Relaxed structures: R-3m RbHoS2(10-14) on I4/mcm SrS2(112)

3 cells of RbHoS2(10-14) on 2 of SrS2(112), with [20-2-1] along [1-10]; the film is strained by −3.1% and −4.5% in the plane and +1.6% along its normal. The learned potential PET-MAD placed the film on the substrate, for up to three pairs of terminations. DFT then relaxed up to 6 Å on each side of the interface, with the rest of the substrate held and the rest of the film rigid, and the same atoms of each slab alone.

The interface (21 Ho, 21 Rb, 98 S and 28 Sr atoms), relaxed in r2SCAN+rVV10:
168
Lattice="0 8.6307 0 -11.5234 0 0 0 0 53.76" pbc="T T F"
S -6.879 6.473 6.977
S -1.118 6.473 6.977
S -7.822 1.102 7.701
S -2.06 1.102 7.701
S -7.817 3.219 7.701
S -2.055 3.219 7.701
Sr -10.738 4.351 7.795
Sr -4.976 4.351 7.795
Sr -10.742 8.599 7.796
Sr -4.98 8.599 7.796
S -8.483 6.478 8.342
S -2.721 6.478 8.342
S -10.265 2.158 9.873
S -4.503 2.158 9.873
Sr -8.138 0.006 10.557
Sr -2.377 0.006 10.557
Sr -8.141 4.313 10.556
Sr -2.379 4.313 10.556
S -11.011 5.419 10.581
S -5.25 5.419 10.581
S -11.007 7.526 10.58
S -5.245 7.526 10.58
S -6.073 2.159 11.287
S -0.312 2.159 11.287
S -7.715 6.473 12.735
S -1.953 6.473 12.735
Sr -11.383 0 13.431
Sr -5.621 0 13.431
S -8.502 1.106 13.431
S -2.74 1.106 13.431
S -8.502 3.209 13.431
S -2.74 3.209 13.431
Sr -11.383 4.315 13.431
Sr -5.621 4.315 13.431
S -9.29 6.473 14.128
S -3.528 6.473 14.128
S -10.947 2.158 15.594
S -5.185 2.158 15.594
Sr -8.854 0 16.29
Sr -3.092 0 16.29
Sr -8.854 4.315 16.29
Sr -3.092 4.315 16.29
S -5.973 5.422 16.29
S -0.211 5.422 16.29
S -5.973 7.524 16.29
S -0.211 7.524 16.29
S -6.76 2.158 16.987
S -0.998 2.158 16.987
S -8.417 6.473 18.453
S -2.656 6.473 18.453
Sr -6.324 0 19.15
Sr -0.562 0 19.15
S -9.205 1.106 19.15
S -3.443 1.106 19.15
S -9.205 3.209 19.15
S -3.443 3.209 19.15
Sr -6.324 4.315 19.15
Sr -0.562 4.315 19.15
S -9.992 6.473 19.846
S -4.231 6.473 19.846
S -5.864 2.159 21.312
S -0.149 2.158 21.321
Sr -9.551 0.012 21.963
Sr -9.562 4.291 21.973
S -6.661 5.402 21.979
S -0.939 5.409 22.048
S -6.651 7.516 21.96
Sr -3.804 4.317 22.073
S -0.93 7.523 22.051
Sr -3.782 8.628 22.06
S -7.454 2.16 22.699
S -1.686 2.153 22.773
S -9.042 6.45 23.994
S -3.394 6.472 24.422
S -9.935 1.105 24.714
S -9.986 3.215 24.772
Sr -7.046 8.624 24.79
S -4.145 1.109 24.868
S -4.184 3.229 24.919
Sr -7.103 4.313 24.855
Sr -1.201 4.348 24.897
Sr -1.158 8.595 24.928
S -10.634 6.433 25.35
S -5.234 6.443 25.438
S -7.779 8.3 27.65
S -0.272 8.354 27.845
Rb -9.778 2.187 27.854
Rb -5.743 2.214 27.876
Rb -2.216 2.222 27.983
Ho -9.785 6.53 27.994
S -7.784 4.671 28.093
S -0.248 4.667 28.244
Ho -5.808 6.563 28.219
S -3.95 8.358 28.28
S -3.94 4.703 28.481
Ho -2.108 6.59 28.524
S -9.762 6.505 30.743
S -5.952 6.512 30.936
Rb -7.841 0.376 30.975
Rb -0.132 0.381 31.116
Ho -0.138 4.633 31.106
Ho -7.841 4.665 31.063
S -2.043 6.515 31.1
Ho -4.018 4.649 31.168
Rb -4.024 0.348 31.327
S -9.745 2.823 31.349
S -5.937 2.82 31.353
S -2.075 2.813 31.374
S -7.84 4.78 33.876
S -3.998 4.78 33.876
S -0.157 4.78 33.876
Ho -9.76 2.929 34.139
Ho -5.919 2.929 34.139
Ho -2.078 2.929 34.139
Rb -9.76 7.245 34.139
Rb -5.919 7.245 34.139
Rb -2.078 7.245 34.139
S -7.839 1.079 34.403
S -3.998 1.079 34.403
S -0.157 1.079 34.403
S -9.76 3.021 36.897
S -5.919 3.021 36.897
S -2.078 3.021 36.897
Ho -7.84 1.17 37.16
Ho -3.998 1.17 37.16
Ho -0.157 1.17 37.16
Rb -7.839 5.486 37.16
Rb -3.998 5.486 37.16
Rb -0.157 5.486 37.16
S -9.76 7.951 37.423
S -5.919 7.951 37.423
S -2.078 7.951 37.423
S -7.84 1.263 39.918
S -3.998 1.263 39.918
S -0.157 1.263 39.918
Rb -9.76 3.727 40.181
Rb -5.919 3.727 40.181
Rb -2.078 3.727 40.181
Ho -9.76 8.043 40.181
Ho -5.919 8.043 40.181
Ho -2.078 8.043 40.181
S -7.839 6.192 40.444
S -3.998 6.192 40.444
S -0.157 6.192 40.444
S -9.76 8.133 42.973
S -5.919 8.133 42.973
S -2.078 8.133 42.973
Ho -7.839 6.306 43.225
Ho -3.998 6.306 43.225
Ho -0.157 6.306 43.225
Rb -7.837 1.908 43.299
Rb -3.996 1.908 43.299
Rb -0.155 1.908 43.299
S -9.759 4.397 43.373
S -5.918 4.397 43.373
S -2.077 4.397 43.373
Ho -9.759 4.378 46.029
Ho -5.918 4.378 46.029
Ho -2.077 4.378 46.029
S -7.839 6.29 46.014
S -3.998 6.29 46.014
S -0.157 6.29 46.014
S -7.838 2.643 46.548
S -3.997 2.643 46.548
S -0.155 2.643 46.548
Rb -9.756 0.107 46.725
Rb -5.915 0.107 46.725
Rb -2.073 0.107 46.725

The strained slab of R-3m RbHoS2(10-14) alone (21 Ho, 21 Rb and 42 S atoms), relaxed in r2SCAN+rVV10:
84
Lattice="0 8.6307 0 -11.5234 0 0 0 0 33.6" pbc="T T F"
Rb -9.762 2.186 7.285
Rb -5.922 2.187 7.256
Rb -2.075 2.186 7.298
S -7.841 8.261 7.455
S -4.001 8.267 7.471
S -0.159 8.262 7.463
S -7.84 4.646 8.007
S -4.001 4.648 8.005
S -0.159 4.649 8.007
Ho -9.761 6.543 8
Ho -5.921 6.544 8.001
Ho -2.08 6.544 8.002
S -9.761 6.527 10.617
S -5.922 6.526 10.618
S -2.08 6.526 10.619
Rb -7.84 0.398 10.715
Rb -4.001 0.396 10.73
Rb -0.159 0.396 10.723
Ho -7.841 4.626 10.777
Ho -4.001 4.626 10.777
Ho -0.159 4.627 10.778
S -9.763 2.815 11.026
S -5.921 2.815 11.027
S -2.08 2.815 11.025
S -7.843 4.76 13.537
S -4.002 4.76 13.537
S -0.161 4.76 13.537
Ho -9.763 2.909 13.8
Ho -5.922 2.909 13.8
Ho -2.081 2.909 13.8
Rb -9.763 7.224 13.8
Rb -5.922 7.224 13.8
Rb -2.081 7.224 13.8
S -7.843 1.058 14.063
S -4.002 1.058 14.063
S -0.16 1.058 14.063
S -9.763 3.001 16.557
S -5.922 3.001 16.557
S -2.081 3.001 16.557
Ho -7.843 1.15 16.82
Ho -4.002 1.15 16.82
Ho -0.161 1.15 16.82
Rb -7.843 5.466 16.82
Rb -4.002 5.466 16.82
Rb -0.16 5.466 16.82
S -9.763 7.93 17.084
S -5.922 7.93 17.084
S -2.081 7.93 17.084
S -7.843 1.242 19.578
S -4.002 1.242 19.578
S -0.161 1.242 19.578
Rb -9.763 3.707 19.841
Rb -5.922 3.707 19.841
Rb -2.081 3.707 19.841
Ho -9.763 8.022 19.841
Ho -5.922 8.022 19.841
Ho -2.081 8.022 19.841
S -7.843 6.172 20.105
S -4.002 6.172 20.105
S -0.16 6.172 20.105
S -9.763 8.113 22.634
S -5.922 8.113 22.634
S -2.081 8.113 22.634
Ho -7.843 6.286 22.885
Ho -4.002 6.286 22.885
Ho -0.16 6.286 22.885
Rb -7.84 1.888 22.959
Rb -3.999 1.888 22.959
Rb -0.158 1.888 22.959
S -9.763 4.377 23.033
S -5.922 4.377 23.033
S -2.08 4.377 23.033
Ho -9.762 4.358 25.689
Ho -5.921 4.358 25.689
Ho -2.08 4.358 25.689
S -7.843 6.269 25.674
S -4.002 6.269 25.674
S -0.161 6.269 25.674
S -7.841 2.623 26.208
S -4 2.623 26.208
S -0.159 2.623 26.208
Rb -9.759 0.087 26.386
Rb -5.918 0.087 26.386
Rb -2.077 0.087 26.386
